Relaxed structures: P-3m1 MgBe2N2(10-11) on F-43m InP(100)

4 cells of MgBe2N2(10-11) on 4 of InP(100), with [1-210] along [001]; the film is strained by +4.0% and +0.2% in the plane and −0.9% along its normal. The learned potential PET-MAD placed the film on the substrate, for up to three pairs of terminations. DFT then relaxed up to 6 Å on each side of the interface, with the rest of the substrate held and the rest of the film rigid, and the same atoms of each slab alone.

The interface (56 Be, 32 In, 28 Mg, 56 N and 32 P atoms), relaxed in r2SCAN+rVV10:
204
Lattice="4.162 4.162 0 -8.3241 8.3241 0 0 0 51.2" pbc="T T F"
In -0.001 0.005 6.698
In -4.163 4.167 6.698
P 0.001 2.387 6.905
P 0.001 5.946 6.903
P -4.161 6.549 6.905
P -4.161 10.108 6.903
In -2.08 6.242 8.458
In 2.078 6.243 8.459
In -6.242 10.404 8.458
In -2.084 10.405 8.459
P -2.088 4.161 9.946
P 2.088 4.16 9.947
P -6.25 8.323 9.946
P -2.074 8.322 9.947
In 0 0 11.41
In -4.162 4.162 11.41
In 0 4.162 11.41
In -4.162 8.324 11.41
P 0 2.081 12.882
P -4.162 6.243 12.882
P 0 6.243 12.882
P -4.162 10.405 12.882
In -2.081 2.081 14.353
In 2.081 2.081 14.353
In -6.243 6.243 14.353
In -2.081 6.243 14.353
P -2.081 4.162 15.825
P 2.081 4.162 15.825
P -6.243 8.324 15.825
P -2.081 8.324 15.825
In 0 0 17.296
In -4.162 4.162 17.296
In 0 4.162 17.296
In -4.162 8.324 17.296
P 0 2.081 18.767
P -4.162 6.243 18.767
P 0 6.243 18.767
P -4.162 10.405 18.767
In -2.081 2.081 20.239
In 2.081 2.081 20.239
In -6.243 6.243 20.239
In -2.081 6.243 20.239
P -2.081 4.162 21.71
P 2.081 4.162 21.71
P -6.243 8.324 21.71
P -2.081 8.324 21.71
In 0 0 23.182
In -4.162 4.162 23.182
In 0 4.162 23.182
In -4.162 8.324 23.182
P -4.177 6.247 24.622
P -0.016 6.226 24.625
P 0.016 2.093 24.66
P -4.147 10.407 24.666
In -2.106 6.218 26.085
In 2.057 6.241 26.089
In -6.214 6.264 26.14
In -6.223 10.406 26.151
P -2.414 4.143 27.606
P 2.278 4.217 27.638
P -1.747 8.271 27.558
P -6.438 8.341 27.707
In -0.082 4.032 28.32
In -4.058 8.409 28.278
Be 2.787 4.532 29.923
Be -2.272 7.685 30.056
Be -4.449 5.606 30.176
Be 0.798 2.4 30.274
Mg -2.692 3.793 30.331
N 0.199 0.886 30.495
N 2.337 2.939 30.506
N -2.861 6.139 30.453
N -0.762 8.198 30.541
Mg -5.871 8.971 30.528
Mg -3.729 11.129 30.512
N -0.371 3.637 30.627
Mg -0.581 5.977 30.641
N -3.573 8.864 30.629
N 1.609 5.743 30.732
N -5.605 6.757 30.765
Be -0.984 1.994 31.247
Be 1.211 4.176 31.289
Be -4.031 7.281 31.28
Be -1.946 9.362 31.287
Be 0.481 0.625 32.197
Be 2.596 2.696 32.188
Be -2.615 5.834 32.181
Be -0.506 7.943 32.207
N -3.07 4.237 32.721
N -0.994 6.301 32.716
N -6.21 9.412 32.712
N -4.125 11.495 32.716
Mg -0.844 4.045 32.854
Mg 1.249 6.155 32.856
Mg -6.033 7.173 32.858
Mg -3.965 9.265 32.863
N -0.671 1.811 32.992
N 1.412 3.88 33.001
N -3.769 7.023 32.998
N -1.716 9.09 33.008
Be 0.959 2.262 33.532
Be 3.029 4.339 33.536
Be -4.232 5.397 33.539
Be -2.16 7.471 33.536
Be -2.833 3.969 34.43
Be -0.752 6.05 34.43
Be -5.954 9.171 34.43
Be -3.873 11.252 34.43
N -1.21 4.425 34.966
N 0.871 6.506 34.966
N -6.412 7.546 34.966
N -4.331 9.627 34.966
Mg -1.034 2.179 35.109
Mg 1.047 4.26 35.109
Mg -4.156 7.381 35.109
Mg -2.075 9.462 35.109
N 1.22 2.013 35.25
N 3.301 4.094 35.25
N -3.983 5.135 35.25
N -1.902 7.216 35.25
Be -2.361 5.59 35.787
Be -0.28 7.671 35.787
Be -7.564 8.711 35.787
Be -5.483 10.792 35.787
Be -0.951 4.168 36.683
Be 1.13 6.249 36.683
Be -6.153 7.289 36.683
Be -4.072 9.37 36.683
N -1.409 2.543 37.219
N 0.672 4.624 37.219
N -4.53 7.745 37.219
N -2.449 9.826 37.219
Mg 0.848 2.378 37.362
Mg 2.929 4.459 37.362
Mg -4.355 5.499 37.362
Mg -2.274 7.58 37.362
N -2.101 5.334 37.502
N -0.02 7.415 37.502
N -7.303 8.455 37.502
N -5.222 10.536 37.502
Be -2.56 3.708 38.039
Be -0.479 5.789 38.039
Be -5.682 8.91 38.039
Be -3.601 10.991 38.039
Be -1.15 2.286 38.935
Be 0.931 4.367 38.935
Be -4.271 7.488 38.935
Be -2.191 9.569 38.935
N 0.473 2.742 39.471
N 2.554 4.823 39.471
N -4.729 5.863 39.471
N -2.648 7.944 39.471
Mg -2.473 5.699 39.614
Mg -0.392 7.78 39.614
Mg -7.676 8.82 39.614
Mg -5.595 10.901 39.614
N -2.3 3.452 39.755
N -0.219 5.533 39.755
N -5.421 8.654 39.755
N -3.34 10.735 39.755
Be -0.678 3.907 40.292
Be 1.403 5.988 40.292
Be -5.881 7.028 40.292
Be -3.8 9.109 40.292
Be 0.732 2.49 41.177
Be 2.813 4.571 41.177
Be -4.471 5.612 41.177
Be -2.39 7.693 41.177
N 0.27 0.872 41.693
N 2.351 2.953 41.693
N -2.851 6.074 41.693
N -0.77 8.155 41.693
Mg -2.671 3.816 41.851
Mg -0.59 5.897 41.851
Mg -5.792 9.019 41.851
Mg -3.711 11.1 41.851
N -0.423 3.648 42.003
N 1.658 5.729 42.003
N -5.625 6.769 42.003
N -3.544 8.85 42.003
Be -0.888 2.03 42.535
Be 1.193 4.111 42.535
Be -4.009 7.233 42.535
Be -1.928 9.314 42.535
Be 0.566 0.576 43.398
Be 2.646 2.657 43.398
Be -2.556 5.779 43.398
Be -0.475 7.86 43.398
N -3.078 4.219 43.942
N -0.997 6.3 43.942
N -6.199 9.422 43.942
N -4.118 11.503 43.942
Mg -0.844 4.071 44.169
Mg 1.237 6.153 44.169
Mg -6.047 7.193 44.169
Mg -3.966 9.274 44.169
N -0.628 1.769 44.261
N 1.453 3.85 44.261
N -3.75 6.972 44.261
N -1.669 9.053 44.261
Be 0.964 2.257 44.532
Be 3.046 4.338 44.532
Be -4.238 5.379 44.532
Be -2.157 7.46 44.532

The strained slab of P-3m1 MgBe2N2(10-11) alone (56 Be, 28 Mg and 56 N atoms), relaxed in r2SCAN+rVV10:
140
Lattice="4.162 4.162 0 -8.3241 8.3241 0 0 0 28" pbc="T T F"
Be 0.719 2.504 6.817
Be 2.8 4.585 6.816
Be -4.484 5.626 6.817
Be -2.403 7.707 6.817
N 0.231 0.911 7.084
N 2.312 2.992 7.084
N -2.891 6.113 7.084
N -0.809 8.195 7.084
Mg -2.667 3.809 7.187
Mg -0.587 5.891 7.187
Mg -5.79 9.012 7.187
Mg -3.708 11.093 7.187
N -0.438 3.662 7.403
N 1.643 5.742 7.403
N -5.641 6.783 7.403
N -3.56 8.864 7.403
Be -0.957 2.099 7.95
Be 1.124 4.18 7.949
Be -4.078 7.302 7.95
Be -1.997 9.383 7.949
Be 0.497 0.646 8.822
Be 2.578 2.727 8.822
Be -2.625 5.848 8.822
Be -0.544 7.929 8.822
N -3.088 4.229 9.346
N -1.006 6.309 9.346
N -6.209 9.431 9.346
N -4.128 11.512 9.346
Mg -0.84 4.062 9.505
Mg 1.24 6.143 9.505
Mg -6.043 7.184 9.505
Mg -3.962 9.264 9.505
N -0.658 1.802 9.651
N 1.423 3.883 9.65
N -3.78 7.004 9.651
N -1.699 9.086 9.651
Be 0.961 2.266 10.178
Be 3.042 4.347 10.178
Be -4.242 5.387 10.178
Be -2.161 7.468 10.178
Be -2.833 3.97 11.069
Be -0.752 6.051 11.069
Be -5.955 9.173 11.069
Be -3.874 11.254 11.069
N -1.21 4.426 11.605
N 0.871 6.507 11.605
N -6.413 7.548 11.605
N -4.332 9.629 11.605
Mg -1.035 2.18 11.748
Mg 1.046 4.261 11.748
Mg -4.157 7.383 11.748
Mg -2.075 9.464 11.748
N 1.219 2.015 11.889
N 3.3 4.096 11.889
N -3.983 5.136 11.889
N -1.902 7.217 11.889
Be -2.362 5.591 12.425
Be -0.281 7.672 12.425
Be -7.564 8.713 12.425
Be -5.483 10.794 12.425
Be -0.951 4.169 13.321
Be 1.13 6.25 13.321
Be -6.154 7.291 13.321
Be -4.073 9.372 13.321
N -1.409 2.544 13.857
N 0.672 4.625 13.857
N -4.531 7.747 13.857
N -2.45 9.828 13.857
Mg 0.847 2.38 14
Mg 2.928 4.46 14
Mg -4.356 5.501 14
Mg -2.275 7.582 14
N -2.101 5.335 14.141
N -0.02 7.416 14.141
N -7.304 8.457 14.141
N -5.223 10.538 14.141
Be -2.561 3.709 14.678
Be -0.48 5.79 14.678
Be -5.682 8.912 14.678
Be -3.601 10.993 14.678
Be -1.151 2.287 15.574
Be 0.93 4.368 15.574
Be -4.272 7.49 15.574
Be -2.191 9.571 15.574
N 0.473 2.743 16.11
N 2.554 4.825 16.11
N -4.73 5.865 16.11
N -2.649 7.946 16.11
Mg -2.474 5.7 16.253
Mg -0.393 7.781 16.253
Mg -7.676 8.822 16.253
Mg -5.595 10.903 16.253
N -2.301 3.453 16.394
N -0.22 5.534 16.394
N -5.422 8.656 16.394
N -3.341 10.737 16.394
Be -0.679 3.908 16.931
Be 1.402 5.989 16.931
Be -5.881 7.03 16.931
Be -3.8 9.111 16.931
Be 0.731 2.492 17.815
Be 2.812 4.573 17.815
Be -4.471 5.613 17.815
Be -2.39 7.694 17.815
N 0.27 0.873 18.331
N 2.351 2.954 18.331
N -2.852 6.076 18.331
N -0.771 8.157 18.331
Mg -2.671 3.818 18.49
Mg -0.591 5.899 18.49
Mg -5.793 9.02 18.49
Mg -3.712 11.101 18.49
N -0.423 3.649 18.642
N 1.658 5.73 18.642
N -5.626 6.771 18.642
N -3.545 8.852 18.642
Be -0.888 2.032 19.173
Be 1.193 4.113 19.173
Be -4.01 7.234 19.173
Be -1.929 9.316 19.173
Be 0.565 0.578 20.037
Be 2.646 2.659 20.037
Be -2.557 5.78 20.037
Be -0.476 7.861 20.037
N -3.078 4.221 20.581
N -0.997 6.302 20.581
N -6.2 9.423 20.581
N -4.119 11.504 20.581
Mg -0.845 4.073 20.808
Mg 1.236 6.154 20.808
Mg -6.047 7.195 20.808
Mg -3.966 9.276 20.808
N -0.629 1.771 20.899
N 1.452 3.852 20.899
N -3.75 6.973 20.899
N -1.669 9.054 20.899
Be 0.964 2.259 21.171
Be 3.045 4.34 21.171
Be -4.239 5.38 21.171
Be -2.158 7.462 21.171

The interface (56 Be, 32 In, 28 Mg, 56 N and 32 P atoms), relaxed in r2SCAN+rVV10:
204
Lattice="4.162 4.162 0 -8.3241 8.3241 0 0 0 53.76" pbc="T T F"
P 0.004 6.188 7.142
P -4.158 10.35 7.142
In -1.606 6.25 8.965
In 1.603 6.253 8.975
In -5.768 10.412 8.965
In -2.56 10.415 8.975
P -2.086 4.17 10.376
P 2.081 4.167 10.373
P -6.248 8.332 10.376
P -2.081 8.329 10.373
In -0.003 0.025 11.871
In -0.002 4.137 11.867
In -4.165 4.187 11.871
In -4.164 8.3 11.867
P 0 2.081 13.336
P -4.162 6.243 13.336
P 0 6.243 13.336
P -4.162 10.405 13.336
In -2.081 2.081 14.807
In 2.081 2.081 14.807
In -6.243 6.243 14.807
In -2.081 6.243 14.807
P -2.081 4.162 16.279
P 2.081 4.162 16.279
P -6.243 8.324 16.279
P -2.081 8.324 16.279
In 0 0 17.75
In -4.162 4.162 17.75
In 0 4.162 17.75
In -4.162 8.324 17.75
P 0 2.081 19.222
P -4.162 6.243 19.222
P 0 6.243 19.222
P -4.162 10.405 19.222
In -2.081 2.081 20.693
In 2.081 2.081 20.693
In -6.243 6.243 20.693
In -2.081 6.243 20.693
P -2.081 4.162 22.165
P 2.081 4.162 22.165
P -6.243 8.324 22.165
P -2.081 8.324 22.165
In 0 0 23.636
In -4.162 4.162 23.636
In 0 4.162 23.636
In -4.162 8.324 23.636
P 0 2.081 25.108
P -4.162 6.243 25.108
P 0 6.243 25.108
P -4.162 10.405 25.108
In 2.078 2.102 26.604
In -2.049 2.152 26.56
In -2.095 6.202 26.568
In -6.264 6.267 26.59
P 2.126 4.243 27.964
P -2.048 4.181 28.126
P -6.297 8.334 28.123
P -2.073 8.294 28.084
In -4.177 7.722 29.359
In 0.121 4.695 29.47
In 0.028 7.648 29.482
In -4.278 12.249 29.68
P 0.277 2.521 30.966
P -4.938 5.712 30.985
Be -4.516 11.791 32.081
Be -3.343 4.459 32.226
Be -1.342 6.585 32.224
Be -6.528 9.651 32.173
Mg -2.827 10.032 32.547
Mg -1.691 2.596 32.556
Mg 0.444 4.791 32.605
N -1.825 5.016 32.583
N 0.242 7.081 32.602
N -7.05 8.104 32.632
N -4.978 10.165 32.599
Mg -4.779 7.962 32.674
N 0.597 2.508 32.842
N -4.533 5.66 32.785
N 2.657 4.596 32.914
N -2.498 7.74 32.869
Be 0.087 0.856 33.425
Be 2.245 3.029 33.406
Be -2.941 6.18 33.409
Be -0.942 8.201 33.413
Be -1.568 4.697 34.278
Be 0.515 6.8 34.303
Be -6.78 7.825 34.297
Be -4.711 9.914 34.308
N -2.047 3.103 34.82
N 0.025 5.185 34.823
N -5.162 8.284 34.828
N -3.09 10.379 34.826
Mg 0.177 2.93 34.971
Mg 2.267 5.011 34.965
Mg -5.02 6.07 34.987
Mg -2.927 8.155 34.964
N 0.372 0.684 35.131
N 2.442 2.739 35.119
N -2.764 5.887 35.109
N -0.663 7.989 35.109
Be -3.202 4.271 35.642
Be -1.131 6.34 35.637
Be -4.25 11.545 35.648
Be -6.34 9.46 35.652
Be -1.802 2.845 36.541
Be 0.279 4.926 36.541
Be -4.923 8.047 36.541
Be -2.843 10.129 36.541
N -0.179 3.301 37.077
N 1.902 5.382 37.077
N -5.381 6.423 37.077
N -3.3 8.504 37.077
Mg -0.004 1.055 37.22
Mg 2.077 3.136 37.22
Mg -3.125 6.258 37.22
Mg -1.044 8.339 37.22
N -2.952 4.011 37.361
N -0.871 6.092 37.361
N -6.073 9.213 37.361
N -3.992 11.294 37.361
Be -1.33 4.466 37.898
Be 0.751 6.547 37.898
Be -6.533 7.588 37.898
Be -4.452 9.668 37.898
Be 0.08 3.044 38.793
Be 2.161 5.125 38.793
Be -5.123 6.166 38.793
Be -3.042 8.247 38.793
N -0.378 1.419 39.33
N 1.703 3.5 39.33
N -3.499 6.622 39.33
N -1.418 8.703 39.33
Mg -3.324 4.376 39.473
Mg -1.243 6.457 39.473
Mg -6.446 9.578 39.473
Mg -4.365 11.659 39.473
N -1.07 4.21 39.613
N 1.011 6.291 39.613
N -6.273 7.332 39.613
N -4.192 9.413 39.613
Be -1.529 2.584 40.15
Be 0.552 4.665 40.15
Be -4.651 7.787 40.15
Be -2.57 9.868 40.15
Be -0.119 1.162 41.046
Be 1.962 3.243 41.046
Be -3.241 6.365 41.046
Be -1.16 8.446 41.046
N 1.504 1.618 41.582
N 3.585 3.699 41.582
N -3.699 4.74 41.582
N -1.618 6.821 41.582
Mg -1.442 4.575 41.725
Mg 0.639 6.656 41.725
Mg -6.645 7.697 41.725
Mg -4.564 9.777 41.725
N -1.269 2.328 41.866
N 0.812 4.409 41.866
N -4.391 7.531 41.866
N -2.31 9.612 41.866
Be 0.352 2.783 42.403
Be 2.433 4.864 42.403
Be -4.85 5.905 42.403
Be -2.769 7.986 42.403
Be -3.44 4.488 43.288
Be -1.359 6.569 43.288
Be -6.562 9.691 43.288
Be -4.48 11.772 43.288
N -1.82 4.95 43.804
N 0.261 7.032 43.804
N -7.023 8.072 43.804
N -4.942 10.153 43.804
Mg -1.64 2.693 43.962
Mg 0.441 4.774 43.962
Mg -4.762 7.895 43.962
Mg -2.681 9.976 43.962
N 0.608 2.524 44.114
N 2.689 4.605 44.114
N -4.594 5.646 44.114
N -2.513 7.727 44.114
Be 0.143 0.907 44.645
Be 2.224 2.988 44.645
Be -2.979 6.109 44.645
Be -0.898 8.19 44.645
Be -1.525 4.655 45.509
Be 0.556 6.736 45.509
Be -6.728 7.777 45.509
Be -4.647 9.858 45.509
N -2.047 3.095 46.053
N 0.034 5.177 46.053
N -5.169 8.298 46.053
N -3.088 10.379 46.053
Mg 0.187 2.948 46.28
Mg 2.268 5.029 46.28
Mg -5.016 6.069 46.28
Mg -2.935 8.15 46.28
N 0.403 0.646 46.372
N 2.484 2.727 46.372
N -2.719 5.848 46.372
N -0.638 7.929 46.372
Be -3.207 4.255 46.643
Be -1.126 6.336 46.643
Be -6.329 9.458 46.643
Be -4.248 11.539 46.643
